Relaxed point defects in Zr2N2Se (P63/mmc)

Each is one defect in a periodic cell, named by the atoms that it adds and removes. Nearby atoms may have rearranged, and its site needn't be the most stable one. Unless it was free, the lattice is the bulk crystal's, which may come from another functional.

One interstitial Zr atom (N28Se14Zr29, charge +3, atomic moments summing to 0.7 μB), loosely relaxed in r2SCAN:
71
Lattice="7.3057 6.3269 0 -1.8264 9.4903 0 0 0 13.2591" pbc="T T T"
N 3.643 4.215 0.803
N 0.005 4.253 0.815
N 1.844 7.394 0.803
N 5.477 7.359 0.792
N 3.698 10.527 0.811
N 5.458 13.688 0.818
N -0.006 10.546 1.058
Zr -0.103 2.173 1.153
Zr 5.441 5.248 1.206
Zr 1.838 5.317 1.202
Zr -0.007 8.322 1.183
Zr 3.683 8.416 1.217
Zr 1.946 11.629 1.182
Zr 5.489 11.598 1.274
Se 1.88 3.548 3.307
Se 7.018 6.105 3.308
Se 3.65 6.344 3.307
Se 0.002 6.353 3.308
Se 2.047 9.398 3.306
Se 5.499 9.472 3.308
Zr -0.102 10.63 3.304
Se 3.634 12.627 3.307
Zr 5.488 11.598 5.341
Zr 5.439 5.249 5.409
Zr 1.836 5.318 5.413
Zr -0.009 8.322 5.431
Zr 3.682 8.418 5.397
Zr 1.942 11.631 5.433
Zr -0.102 2.171 5.462
N -0.007 10.542 5.554
N 0.005 4.25 5.801
N 3.64 4.213 5.812
N 1.843 7.393 5.813
N 5.475 7.358 5.824
N 3.695 10.527 5.805
N 5.455 13.686 5.798
N 0.023 2.109 7.547
N -0.014 8.456 7.519
N 1.813 11.575 7.523
N 5.484 11.601 7.537
N 1.829 5.295 7.557
N 5.461 5.257 7.557
N 3.668 8.429 7.552
Zr -0.001 4.247 7.984
Zr 3.635 4.216 7.992
Zr 1.838 7.399 7.991
Zr 5.476 7.36 7.999
Zr -0.002 10.543 7.951
Zr 3.678 10.531 7.981
Zr 5.456 13.694 7.978
Se 1.828 3.144 9.938
Se -0.002 6.347 9.937
Se 3.653 6.324 9.938
Se -1.803 9.488 9.938
Se 1.817 9.501 9.937
Se 5.495 9.487 9.937
Se 3.644 12.634 9.936
Zr -0.002 4.249 11.89
Zr 3.635 4.217 11.883
Zr 1.839 7.399 11.883
Zr 5.477 7.362 11.877
Zr -0.002 10.545 11.926
Zr 3.678 10.533 11.895
Zr 5.457 13.697 11.898
N 0.022 2.11 12.326
N 1.828 5.293 12.318
N 5.462 5.256 12.318
N 3.668 8.427 12.322
N 5.482 11.601 12.338
N -0.014 8.454 12.354
N 1.813 11.575 12.351

N in place of one Se atom (N29Se13Zr28, charge -1), loosely relaxed in r2SCAN:
70
Lattice="7.3057 6.3269 0 -1.8264 9.4903 0 0 0 13.2591" pbc="T T T"
N 5.365 7.454 0.84
N 0.114 10.62 0.836
N 5.478 13.576 0.836
N 0.037 4.186 0.896
N 3.66 4.253 0.895
N 1.783 7.381 0.901
N 3.665 10.551 0.877
Zr 1.826 5.272 1.296
Zr 3.581 8.438 1.279
Zr 5.519 11.532 1.277
Zr 1.873 11.655 1.277
Zr 0.006 1.897 1.401
Zr 5.665 5.383 1.406
Zr -0.185 8.541 1.4
N 7.303 6.325 2.4
Se 1.793 9.506 3.349
Se 1.809 3.129 3.356
Se 3.691 6.326 3.353
Se -0.022 6.361 3.359
Se 5.494 9.452 3.353
Se 3.681 12.689 3.356
Zr 1.829 5.275 5.328
Zr 3.687 8.432 5.309
Zr 1.81 11.583 5.309
Zr 5.477 11.626 5.308
Zr 0.007 2.166 5.359
Zr 5.435 5.247 5.36
Zr 0.052 8.407 5.36
N 5.553 7.345 5.721
N -0.059 10.501 5.72
N 5.483 13.786 5.721
N 3.629 4.196 5.779
N -0.011 4.256 5.778
N 1.874 7.376 5.779
N 3.652 10.547 5.752
N 0.006 2.147 7.494
N 1.824 5.275 7.511
N 5.449 5.256 7.496
N 0.036 8.417 7.496
N 3.703 8.436 7.485
N 1.799 11.575 7.486
N 5.46 11.644 7.486
Zr 5.498 7.375 7.94
Zr -0.013 10.534 7.937
Zr 3.653 10.55 7.925
Zr 5.477 13.731 7.938
Zr -0.012 4.25 7.956
Zr 3.631 4.2 7.959
Zr 1.861 7.379 7.957
Se 0.003 0.002 9.88
Se 1.822 3.158 9.943
Se 0.002 6.329 9.938
Se 3.66 6.327 9.937
Se 1.825 9.497 9.922
Se 5.489 9.485 9.923
Se 3.666 12.663 9.926
Zr 0.02 4.166 12.018
Zr 3.69 4.264 12.02
Zr 1.766 7.399 12.018
Zr 5.451 7.393 11.982
Zr 3.655 10.55 11.952
Zr 0.016 10.565 11.977
Zr 5.479 13.688 11.981
N -0.007 2.037 12.404
N 1.828 5.281 12.389
N 5.537 5.312 12.405
N -0.067 8.479 12.403
N 3.575 8.457 12.363
N 5.508 11.531 12.36
N 1.88 11.65 12.361

N in place of one Zr atom (N29Se14Zr27, charge +1), loosely relaxed in r2SCAN:
70
Lattice="7.3057 6.3269 0 -1.8264 9.4903 0 0 0 13.2591" pbc="T T T"
N 6.774 8.157 0.583
N 5.634 7.482 0.71
N 0.011 4.467 0.825
N 0.199 10.418 0.831
N 3.703 4.223 0.872
N 1.872 7.398 0.887
N 3.66 10.527 0.872
N 5.456 13.718 0.867
Zr 5.511 5.248 1.308
Zr 1.832 5.27 1.314
Zr 0.02 8.438 1.31
Zr 3.648 8.483 1.316
Zr 1.813 11.581 1.317
Zr 5.502 11.602 1.316
Se 1.812 3.125 3.328
Se 0.002 6.31 3.338
Se 3.692 6.328 3.266
Se 1.842 9.462 3.338
Se 5.478 9.451 3.339
Se 3.659 12.639 3.315
Se 5.48 15.805 3.318
Zr 0.002 2.129 5.269
Zr 1.831 5.267 5.324
Zr 5.507 5.287 5.324
Zr -0.009 8.439 5.321
Zr 3.657 8.474 5.318
Zr 1.803 11.63 5.318
Zr 5.47 11.591 5.33
N 0 4.222 5.762
N 3.674 4.245 5.764
N 1.834 7.372 5.751
N 5.468 7.386 5.751
N -0.008 10.539 5.757
N 3.622 10.574 5.774
N 5.483 13.689 5.772
N -0.007 2.115 7.497
N 1.823 5.263 7.512
N 5.495 5.283 7.507
N -0.002 8.437 7.507
N 3.646 8.454 7.507
N 1.792 11.619 7.514
N 5.471 11.583 7.516
Zr -0.003 4.211 7.932
Zr 3.655 4.221 7.919
Zr 1.819 7.384 7.911
Zr 5.483 7.393 7.895
Zr -0.017 10.549 7.924
Zr 3.632 10.556 7.931
Zr 5.48 13.698 7.931
Se 3.624 6.308 9.908
Se 3.643 12.667 9.938
Se 0.005 0.012 9.96
Se 1.779 3.134 10.032
Se -0.002 6.324 9.958
Se 1.824 9.492 9.965
Se 5.492 9.493 9.963
Zr 5.35 7.313 11.727
Zr 3.652 10.543 11.945
Zr 5.46 13.711 11.943
Zr 3.653 4.201 11.965
Zr -0.002 4.288 12.045
Zr 1.819 7.375 11.961
Zr 0.048 10.503 12.047
N 1.871 5.291 12.373
N 5.467 5.311 12.385
N -0.009 8.377 12.377
N 3.674 8.414 12.387
N 1.857 11.611 12.375
N 5.434 11.62 12.367
N -0.152 2.024 12.55

N in place of one Zr atom (N29Se14Zr27, charge -1), loosely relaxed in r2SCAN:
70
Lattice="7.3057 6.3269 0 -1.8264 9.4903 0 0 0 13.2591" pbc="T T T"
N 6.771 8.157 0.62
N 5.623 7.477 0.682
N 0.008 4.479 0.838
N 0.196 10.416 0.84
N 3.699 4.223 0.88
N 1.866 7.405 0.891
N 3.649 10.522 0.877
N 5.448 13.717 0.877
Zr 5.508 5.243 1.323
Zr 1.83 5.274 1.325
Zr 0.017 8.437 1.32
Zr 3.649 8.478 1.321
Zr 1.814 11.577 1.321
Zr 5.5 11.599 1.328
Se 1.824 3.169 3.345
Se 0.008 6.346 3.344
Se 3.697 6.354 3.26
Se -1.825 9.483 3.345
Se 1.837 9.487 3.342
Se 5.476 9.497 3.343
Se 3.655 12.656 3.32
Zr 0.004 2.108 5.231
Zr 1.833 5.251 5.304
Zr 5.522 5.276 5.31
Zr -0.013 8.426 5.306
Zr 3.659 8.466 5.305
Zr 1.802 11.625 5.306
Zr 5.474 11.574 5.315
N 1.837 7.371 5.746
N 5.466 7.383 5.742
N 0.003 4.218 5.755
N 3.683 4.246 5.763
N -0.002 10.536 5.752
N 3.622 10.571 5.773
N 5.489 13.675 5.78
N -0.004 2.108 7.481
N 1.825 5.258 7.501
N 5.503 5.283 7.502
N -0.001 8.434 7.504
N 3.647 8.452 7.498
N 1.793 11.621 7.51
N 5.473 11.575 7.511
Zr -0.001 4.202 7.916
Zr 3.66 4.224 7.91
Zr 1.821 7.38 7.899
Zr 5.485 7.392 7.881
Zr -0.016 10.548 7.913
Zr 3.633 10.554 7.925
Zr 5.482 13.692 7.928
Se 3.625 6.302 9.901
Se 3.645 12.664 9.932
Se 0.004 0.012 9.957
Se 1.775 3.125 10.031
Se 0.001 6.307 9.956
Se 1.819 9.488 9.961
Se 5.494 9.481 9.955
Zr 5.356 7.317 11.731
Zr 3.651 4.207 11.974
Zr 1.816 7.378 11.97
Zr 3.648 10.546 11.956
Zr 5.457 13.711 11.958
Zr -0.004 4.29 12.065
Zr 0.042 10.508 12.067
N 1.876 5.291 12.381
N 5.467 5.307 12.385
N -0.016 8.371 12.38
N 3.668 8.414 12.384
N 1.854 11.615 12.379
N 5.425 11.615 12.373
N -0.148 2.036 12.569

N in place of one Zr atom (N29Se14Zr27, charge -3), loosely relaxed in r2SCAN:
70
Lattice="7.3057 6.3269 0 -1.8264 9.4903 0 0 0 13.2591" pbc="T T T"
N 6.144 8.515 0.396
N 0.067 4.546 0.834
N 5.594 7.309 0.824
N 3.699 4.204 0.868
N 1.881 7.418 0.886
N 0.166 10.424 0.888
N 3.638 10.551 0.874
N 5.491 13.687 0.881
Zr 1.88 5.304 1.297
Zr 5.534 5.27 1.26
Zr 0.032 8.431 1.322
Zr 3.736 8.462 1.254
Zr 1.816 11.577 1.318
Zr 5.526 11.57 1.3
Se 3.699 6.345 3.303
Se 3.672 12.649 3.344
Se 1.837 3.17 3.36
Se 0.019 6.341 3.368
Se -1.807 9.476 3.38
Se 1.857 9.481 3.354
Se 5.498 9.493 3.365
Zr 0.02 2.098 5.246
Zr 1.844 5.251 5.306
Zr 5.529 5.273 5.306
Zr -0.007 8.422 5.31
Zr 3.671 8.454 5.305
Zr 1.814 11.62 5.311
Zr 5.481 11.566 5.318
N 0.012 4.215 5.765
N 3.687 4.244 5.774
N 1.844 7.37 5.759
N 5.482 7.381 5.757
N 0.014 10.532 5.767
N 3.63 10.561 5.784
N 5.492 13.67 5.788
N 0.008 2.103 7.484
N 1.831 5.257 7.504
N 5.506 5.278 7.501
N 0 8.425 7.503
N 3.657 8.439 7.491
N 1.803 11.622 7.51
N 5.479 11.573 7.509
Zr 0.001 4.197 7.923
Zr 3.665 4.225 7.922
Zr 1.832 7.378 7.914
Zr 5.49 7.387 7.909
Zr -0.006 10.54 7.931
Zr 3.639 10.542 7.937
Zr 5.483 13.691 7.934
Se 0.008 0.007 9.949
Se 0.008 6.302 9.936
Se 3.655 6.313 9.902
Se 1.807 9.486 9.918
Se 5.474 9.487 9.926
Se 3.65 12.636 9.911
Se 1.779 3.13 10.008
Zr 5.419 7.355 11.874
Zr 3.671 4.192 11.972
Zr 1.822 7.381 11.971
Zr 3.639 10.534 11.967
Zr 5.483 13.685 11.964
Zr 0.005 4.265 12.065
Zr -0.022 10.52 12.126
N 5.516 5.213 12.328
N 3.585 8.451 12.339
N 1.901 5.288 12.353
N -0.008 8.403 12.382
N 1.819 11.594 12.371
N 5.441 11.588 12.36
N -0.152 2.062 12.512

N in place of one Zr atom (N29Se14Zr27, charge -5), loosely relaxed in r2SCAN:
70
Lattice="7.3057 6.3269 0 -1.8264 9.4903 0 0 0 13.2591" pbc="T T T"
N 0.466 10.386 0.849
N 3.657 4.268 0.907
N 0.011 4.469 0.925
N 5.017 7.261 0.86
N 1.781 7.375 0.919
N 3.713 10.62 0.899
N 5.471 13.743 0.881
Zr 1.823 5.29 1.331
Zr 5.467 5.357 1.271
Zr -0.005 8.489 1.284
Zr 3.549 8.492 1.302
Zr 1.916 11.644 1.315
Zr 5.525 11.651 1.321
Se -0.008 0.039 3.372
Se 1.835 3.178 3.388
Se 3.628 6.342 3.427
Se -0.007 6.375 3.397
Se 1.842 9.511 3.427
Se 5.479 9.508 3.394
Se 3.667 12.69 3.384
Zr -0.001 2.135 5.27
Zr 1.849 5.278 5.333
Zr 5.506 5.298 5.332
Zr -0.019 8.457 5.328
Zr 3.659 8.465 5.33
Zr 1.815 11.631 5.337
Zr 5.48 11.589 5.336
N 0.013 4.25 5.789
N 3.679 4.242 5.809
N 1.817 7.404 5.794
N 5.481 7.401 5.788
N -0.007 10.569 5.783
N 3.637 10.579 5.808
N 5.479 13.703 5.803
N -0.007 2.141 7.492
N 1.842 5.293 7.516
N 5.487 5.298 7.514
N -0.007 8.463 7.504
N 3.654 8.455 7.514
N 1.809 11.624 7.515
N 5.477 11.597 7.517
Zr 1.814 7.408 7.942
Zr 5.488 7.412 7.944
Zr -0.018 10.577 7.948
Zr 0.004 4.236 7.959
Zr 3.654 4.24 7.957
Zr 3.646 10.568 7.956
Zr 5.481 13.728 7.954
Se -0.004 0.023 9.899
Se 1.831 3.171 9.933
Se 0.01 6.328 9.897
Se 3.664 6.352 9.947
Se 1.813 9.517 9.913
Se 5.477 9.488 9.945
Se 3.669 12.671 9.893
Zr 3.635 4.226 11.995
Zr 1.825 7.37 11.986
Zr 5.444 7.363 12.049
Zr 0.033 10.493 12.047
Zr 3.671 10.601 11.99
Zr 5.472 13.762 12.004
Zr 0 4.169 12.152
N 5.436 5.194 12.347
N 0.042 8.338 12.339
N 1.828 5.268 12.393
N 3.533 8.536 12.367
N 5.495 11.646 12.367
N 1.921 11.675 12.353
N 0.003 2.109 12.498
N -0.003 0.806 13.017

N in place of one Zr atom (N29Se14Zr27, charge -2, atomic moments summing to 0.7 μB), loosely relaxed in r2SCAN:
70
Lattice="7.3057 6.3269 0 -1.8264 9.4903 0 0 0 13.2591" pbc="T T T"
N 6.2 8.505 0.42
N 0.061 4.558 0.826
N 5.614 7.334 0.79
N 3.706 4.207 0.87
N 1.893 7.426 0.886
N 0.147 10.426 0.881
N 3.631 10.539 0.87
N 5.479 13.69 0.875
Zr 5.542 5.243 1.284
Zr 1.877 5.304 1.308
Zr 0.03 8.431 1.323
Zr 3.722 8.472 1.286
Zr 1.805 11.573 1.321
Zr 5.518 11.569 1.307
Se 3.71 6.351 3.292
Se 1.853 9.48 3.349
Se 3.668 12.653 3.332
Se 1.825 3.167 3.353
Se 0.02 6.341 3.36
Se -1.813 9.486 3.365
Se 5.499 9.491 3.359
Zr 0.019 2.101 5.242
Zr 1.843 5.249 5.305
Zr 5.53 5.273 5.306
Zr -0.005 8.422 5.307
Zr 3.668 8.455 5.305
Zr 1.814 11.62 5.306
Zr 5.48 11.567 5.316
N 0.011 4.215 5.764
N 3.691 4.243 5.77
N 1.842 7.369 5.756
N 5.481 7.382 5.75
N 0.013 10.533 5.761
N 3.63 10.562 5.78
N 5.494 13.669 5.784
N 0.01 2.102 7.485
N 1.834 5.257 7.507
N 5.512 5.279 7.502
N 0 8.429 7.506
N 3.658 8.441 7.493
N 1.802 11.621 7.51
N 5.48 11.569 7.511
Zr 0.005 4.197 7.922
Zr 3.669 4.223 7.915
Zr 1.831 7.38 7.909
Zr 5.492 7.389 7.893
Zr -0.004 10.542 7.924
Zr 3.639 10.543 7.932
Zr 5.487 13.686 7.927
Se 0.006 6.314 9.946
Se 3.655 6.307 9.901
Se 1.819 9.48 9.939
Se 5.486 9.474 9.94
Se 3.65 12.642 9.92
Se 1.772 3.121 10.027
Se -1.817 9.495 9.965
Zr 5.403 7.302 11.801
Zr 3.653 4.182 11.969
Zr 1.832 7.386 11.971
Zr 3.637 10.532 11.964
Zr 5.476 13.691 11.958
Zr 0.004 4.302 12.052
Zr -0.025 10.513 12.122
N 5.484 5.236 12.346
N 1.904 5.303 12.358
N -0.006 8.389 12.385
N 3.661 8.413 12.357
N 1.814 11.585 12.376
N 5.428 11.596 12.36
N -0.19 2.087 12.578

N in place of one Zr atom (N29Se14Zr27, charge -4, atomic moments summing to 0.7 μB), loosely relaxed in r2SCAN:
70
Lattice="7.3057 6.3269 0 -1.8264 9.4903 0 0 0 13.2591" pbc="T T T"
N 3.641 4.24 0.908
N 0.002 4.465 0.882
N 5.08 7.252 0.871
N 1.803 7.369 0.927
N 0.396 10.391 0.864
N 3.715 10.606 0.903
N 5.468 13.764 0.892
Zr 1.814 5.276 1.332
Zr 5.439 5.315 1.309
Zr 0.017 8.458 1.317
Zr 3.583 8.476 1.325
Zr 1.898 11.619 1.331
Zr 5.522 11.65 1.324
Se -0.005 0.025 3.373
Se 1.837 3.171 3.386
Se 3.631 6.336 3.418
Se -0.008 6.359 3.39
Se 1.843 9.5 3.414
Se 5.475 9.51 3.391
Se 3.662 12.678 3.382
Zr 0.002 2.128 5.266
Zr 1.85 5.268 5.331
Zr 5.505 5.295 5.335
Zr -0.019 8.449 5.331
Zr 3.661 8.463 5.332
Zr 1.813 11.625 5.338
Zr 5.479 11.585 5.339
N 0.012 4.243 5.789
N 3.68 4.235 5.809
N 1.819 7.395 5.787
N 5.479 7.4 5.789
N -0.005 10.559 5.784
N 3.638 10.574 5.808
N 5.478 13.7 5.805
N -0.005 2.133 7.499
N 1.841 5.288 7.52
N 5.483 5.298 7.52
N -0.003 8.453 7.512
N 3.65 8.452 7.52
N 1.812 11.613 7.521
N 5.482 11.6 7.523
Zr 1.82 7.399 7.933
Zr 5.491 7.407 7.944
Zr -0.02 10.566 7.946
Zr 0.005 4.229 7.951
Zr 3.655 4.227 7.955
Zr 3.652 10.564 7.957
Zr 5.477 13.728 7.957
Se 0 0.017 9.916
Se 1.826 3.165 9.94
Se 0.01 6.332 9.922
Se 1.823 9.513 9.932
Se 3.666 12.675 9.908
Se 3.657 6.343 9.958
Se 5.482 9.498 9.95
Zr 3.639 4.221 11.993
Zr 1.822 7.379 11.984
Zr 3.684 10.6 11.992
Zr 5.464 13.767 12.003
Zr 0 4.272 12.094
Zr 5.355 7.358 12.058
Zr 0.118 10.486 12.056
N -0.006 2.197 12.413
N 5.43 5.215 12.368
N 1.851 5.291 12.389
N 0.034 8.358 12.366
N 3.531 8.531 12.387
N 1.932 11.66 12.372
N 5.476 11.68 12.368
N -0.002 0.942 12.845

Se in place of one N atom (N27Se15Zr28, charge +1), loosely relaxed in r2SCAN:
70
Lattice="7.3057 6.3269 0 -1.8264 9.4903 0 0 0 13.2591" pbc="T T T"
N 0.003 4.212 0.867
N 3.645 4.199 0.873
N 1.827 7.38 0.877
N 5.484 7.381 0.867
N 0.001 10.546 0.867
N 3.678 10.542 0.872
N 5.472 13.724 0.873
Zr 0.002 2.104 1.274
Zr 1.827 5.266 1.294
Zr 5.467 5.267 1.292
Zr 0 8.436 1.294
Zr 3.658 8.432 1.295
Zr 1.84 11.583 1.292
Zr 5.489 11.609 1.292
Se 1.832 3.159 3.295
Se -0.007 6.336 3.299
Se 3.645 6.316 3.298
Se 7.298 6.32 3.297
Se 1.835 9.492 3.297
Se 5.477 9.497 3.296
Se 3.653 12.654 3.309
Zr 0.002 2.109 5.12
Zr 1.82 5.266 5.29
Zr 5.448 5.26 5.295
Zr 0.006 8.442 5.29
Zr 3.661 8.427 5.291
Zr 1.854 11.573 5.294
Zr 5.491 11.63 5.296
N -0.008 4.242 5.747
N 3.615 4.173 5.745
N 1.827 7.376 5.72
N 0.036 10.533 5.748
N 3.713 10.53 5.747
N 5.463 13.761 5.746
N 5.455 7.354 5.753
N 5.39 5.211 7.492
N 1.86 5.313 7.484
N 0.02 8.384 7.485
N 3.597 8.443 7.484
N 1.921 11.554 7.486
N 5.473 11.705 7.492
Se 0.001 2.109 7.663
Zr 3.617 4.147 7.927
Zr 1.825 7.379 7.91
Zr 3.728 10.55 7.924
Zr 5.436 13.772 7.925
Zr 0.001 4.548 8.009
Zr 5.19 7.213 8.007
Zr 0.287 10.377 8.005
Se 1.877 3.172 9.97
Se 3.598 6.287 9.962
Se 0.002 6.388 9.964
Se 1.89 9.458 9.96
Se 5.451 9.522 9.969
Se 3.659 12.655 9.951
Se 5.467 15.77 9.968
Zr 0.001 4.22 11.961
Zr 3.647 4.193 11.963
Zr 1.825 7.381 11.988
Zr 5.475 7.383 11.96
Zr -0.001 10.543 11.962
Zr 3.677 10.552 11.963
Zr 5.461 13.727 11.963
N -0.002 2.106 12.372
N 1.822 5.273 12.387
N 5.453 5.278 12.386
N 0.003 8.438 12.386
N 3.649 8.431 12.386
N 1.834 11.572 12.387
N 5.497 11.618 12.386

Se in place of one Zr atom (N28Se15Zr27, charge -2), loosely relaxed in r2SCAN:
70
Lattice="7.3057 6.3269 0 -1.8264 9.4903 0 0 0 13.2591" pbc="T T T"
N 0.095 4.513 0.817
N 5.388 7.212 0.845
N 0.141 10.415 0.847
N 3.684 4.195 0.877
N 1.877 7.409 0.878
N 3.604 10.578 0.875
N 5.492 13.667 0.877
Se 6.59 8.711 0.989
Zr 5.505 5.186 1.322
Zr 1.9 5.309 1.312
Zr 0.021 8.427 1.317
Zr 3.683 8.481 1.286
Zr 1.778 11.569 1.321
Zr 5.505 11.559 1.287
Se 3.663 12.639 3.348
Se 1.834 3.164 3.381
Se 0.008 6.329 3.361
Se 3.667 6.329 3.354
Se 1.837 9.482 3.357
Se 5.441 9.506 3.44
Se 5.483 15.792 3.385
Zr 0.016 2.093 5.281
Zr 1.844 5.25 5.318
Zr 5.513 5.272 5.325
Zr -0.012 8.423 5.318
Zr 3.649 8.44 5.337
Zr 1.819 11.614 5.326
Zr 5.482 11.584 5.347
N 0.007 4.215 5.78
N 3.685 4.231 5.791
N 1.824 7.372 5.774
N 5.473 7.382 5.778
N 0.012 10.533 5.778
N 3.638 10.556 5.795
N 5.486 13.68 5.799
N 0.006 2.101 7.501
N 1.834 5.264 7.517
N 5.502 5.283 7.522
N -0.004 8.435 7.52
N 3.646 8.436 7.513
N 1.81 11.611 7.522
N 5.481 11.585 7.524
Zr 0.004 4.202 7.931
Zr 3.662 4.221 7.936
Zr 1.824 7.376 7.924
Zr 5.485 7.388 7.924
Zr -0.004 10.545 7.937
Zr 3.644 10.544 7.946
Zr 5.482 13.701 7.943
Se 0.01 6.327 9.944
Se 3.669 6.324 9.932
Se 1.823 9.483 9.944
Se 5.48 9.485 9.933
Se 3.661 12.652 9.929
Se 0.007 0.006 9.976
Se 1.806 3.157 9.976
Zr 5.434 7.326 11.9
Zr 3.665 4.201 11.963
Zr 0.027 4.307 11.961
Zr 1.842 7.393 11.966
Zr 3.638 10.554 11.964
Zr 5.485 13.694 11.968
Zr 0.005 10.518 12.065
N -0.092 2.149 12.409
N 5.492 5.224 12.365
N 1.906 5.309 12.354
N 0.004 8.379 12.375
N 3.669 8.454 12.367
N 1.813 11.606 12.363
N 5.452 11.588 12.356

Se in place of one Zr atom (N28Se15Zr27, charge -1, atomic moments summing to 0.7 μB), loosely relaxed in r2SCAN:
70
Lattice="7.3057 6.3269 0 -1.8264 9.4903 0 0 0 13.2591" pbc="T T T"
N 0.029 4.386 0.829
N 5.432 7.315 0.838
N 0.163 10.431 0.838
N 3.668 4.21 0.882
N 1.852 7.381 0.884
N 3.654 10.546 0.878
N 5.469 13.703 0.878
Se 6.866 8.559 1.055
Zr 5.489 5.23 1.327
Zr 1.855 5.273 1.324
Zr 0.015 8.437 1.317
Zr 3.632 8.456 1.303
Zr 1.813 11.573 1.317
Zr 5.488 11.611 1.302
Se -0.001 6.328 3.339
Se 3.658 6.339 3.329
Se 3.657 12.646 3.336
Se 1.837 3.166 3.37
Se 1.827 9.483 3.351
Se 5.443 9.507 3.382
Se 5.481 15.79 3.38
Zr 0.011 2.097 5.277
Zr 1.841 5.253 5.317
Zr 5.509 5.277 5.325
Zr -0.014 8.423 5.323
Zr 3.647 8.445 5.332
Zr 1.814 11.615 5.325
Zr 5.481 11.583 5.339
N 0.005 4.215 5.77
N 3.682 4.233 5.784
N 1.823 7.372 5.769
N 5.468 7.386 5.769
N 0.006 10.533 5.771
N 3.637 10.558 5.784
N 5.483 13.679 5.793
N 0.002 2.105 7.498
N 1.833 5.263 7.514
N 5.5 5.286 7.519
N -0.007 8.436 7.518
N 3.645 8.442 7.514
N 1.809 11.611 7.518
N 5.477 11.581 7.521
Zr 0.004 4.206 7.924
Zr 3.662 4.222 7.934
Zr 1.822 7.378 7.925
Zr 5.483 7.39 7.918
Zr -0.007 10.545 7.93
Zr 3.639 10.549 7.941
Zr 5.478 13.699 7.943
Se 0.002 6.327 9.943
Se 3.655 6.321 9.939
Se 3.652 12.658 9.936
Se 0.011 0.018 9.982
Se 1.809 3.15 9.985
Se 1.823 9.488 9.953
Se 5.489 9.487 9.954
Zr 0.009 4.297 11.944
Zr 5.425 7.341 11.885
Zr 3.651 4.211 11.969
Zr 1.826 7.383 11.963
Zr 0.04 10.514 12.035
Zr 3.651 10.55 11.958
Zr 5.469 13.713 11.962
N 1.855 5.293 12.377
N 5.467 5.264 12.384
N -0.003 8.381 12.377
N 3.658 8.438 12.385
N 1.849 11.613 12.373
N 5.457 11.611 12.373
N -0.061 2.135 12.458

Zr in place of one N atom (N27Se14Zr29, charge +1), loosely relaxed in r2SCAN:
70
Lattice="7.3057 6.3269 0 -1.8264 9.4903 0 0 0 13.2591" pbc="T T T"
N 0.008 4.198 0.869
N 3.659 4.236 0.925
N 1.818 7.392 0.914
N 5.506 7.421 0.866
N -0.032 10.57 0.869
N 3.654 10.554 0.929
N 5.481 13.718 0.917
Zr 0.002 2.116 1.269
Zr 1.834 5.284 1.329
Zr 5.493 5.288 1.336
Zr -0.001 8.438 1.324
Zr 3.643 8.442 1.337
Zr 1.822 11.611 1.345
Zr 5.48 11.601 1.339
Se 0.004 0.012 3.286
Se 1.803 3.162 3.29
Se 0.004 6.297 3.312
Se 3.674 6.347 3.309
Se 1.799 9.498 3.307
Se 5.484 9.48 3.298
Se 3.653 12.654 3.301
Zr -0.005 2.103 5.212
Zr 1.852 5.256 5.292
Zr 5.516 5.257 5.277
Zr 0.004 8.396 5.286
Zr 3.657 8.443 5.294
Zr 1.803 11.609 5.274
Zr 5.466 11.562 5.282
N 3.681 4.215 5.674
N 1.849 7.365 5.691
N 3.615 10.544 5.678
N 5.496 13.674 5.678
N 0.01 4.146 5.773
N 5.545 7.405 5.781
N -0.08 10.547 5.763
N 5.508 5.197 7.427
N 0.021 8.345 7.438
N 3.613 8.468 7.447
N 1.825 11.626 7.429
N 5.399 11.585 7.437
N 1.906 5.277 7.45
Zr 3.692 4.216 7.852
Zr 0.013 4.465 7.867
Zr 5.276 7.252 7.876
Zr 1.835 7.359 7.881
Zr 0.178 10.406 7.854
Zr 3.615 10.557 7.862
Zr 5.486 13.655 7.858
Zr 0.019 2.138 9.651
Se 5.464 15.499 9.896
Se 2.134 3.336 9.959
Se 0.014 6.333 9.955
Se 3.645 6.338 9.962
Se 1.819 9.487 9.959
Se 5.176 9.623 9.962
Se 3.658 12.653 9.964
Zr 3.678 4.24 12.037
Zr 0.006 4.314 12.004
Zr 1.815 7.399 11.994
Zr 5.39 7.383 11.994
Zr 0.072 10.531 11.994
Zr 3.641 10.575 12.04
Zr 5.466 13.711 12.02
N 0.001 2.118 12.067
N 1.836 5.307 12.428
N 5.48 5.287 12.434
N -0.001 8.43 12.418
N 3.611 8.445 12.442
N 5.474 11.619 12.438
N 1.839 11.611 12.453
